Relaxed surfaces of OBa5Zn3 (P4/nmm)

Miller indices refer to the conventional cell with roughly a = 4.0 Å, c = 35.1 Å. A slab's termination, or an adsorbate's site, needn't be the most stable one. Unless it was free, the lattice is the bulk crystal's, which may come from another functional.

A (001) slab (10 Ba, 2 O and 6 Zn atoms), relaxed in r2SCAN+rVV10 with the first 11 atoms held:
18
Lattice="4.0354 0 0 0 4.0354 0 0 0 48.7706" pbc="T T F"
Ba 3.027 3.027 13.308
Zn 1.009 1.009 15.067
Ba 3.027 3.027 17.178
Zn 1.009 1.009 19.243
Ba 3.027 3.027 21.271
Zn 1.009 1.009 23.314
Ba 3.027 3.027 25.198
Ba 1.009 1.009 28.98
Zn 3.027 3.027 30.865
Ba 1.009 1.009 32.907
Zn 3.027 3.027 34.936
Ba 3.027 3.027 7.907
O 1.009 1.009 8.103
Ba 1.009 1.009 10.538
O 3.027 3.027 10.499
Ba 1.009 1.009 37.002
Zn 3.027 3.027 39.086
Ba 1.009 1.009 40.911

A (001) slab (10 Ba, 2 O and 6 Zn atoms), relaxed in r2SCAN+rVV10:
18
Lattice="4.0354 0 0 0 4.0354 0 0 0 47.7667" pbc="T T F"
Ba 1.009 1.009 7.951
Zn 3.027 3.027 9.773
Ba 1.009 1.009 11.841
Zn 3.027 3.027 13.877
Ba 1.009 1.009 15.933
Zn 3.027 3.027 18.046
Ba 1.009 1.009 19.804
O 1.009 1.009 22.571
Ba 3.027 3.027 22.612
Ba 1.009 1.009 25.155
O 3.027 3.027 25.196
Ba 3.027 3.027 27.963
Zn 1.009 1.009 29.721
Ba 3.027 3.027 31.833
Zn 1.009 1.009 33.89
Ba 3.027 3.027 35.926
Zn 1.009 1.009 37.993
Ba 3.027 3.027 39.816
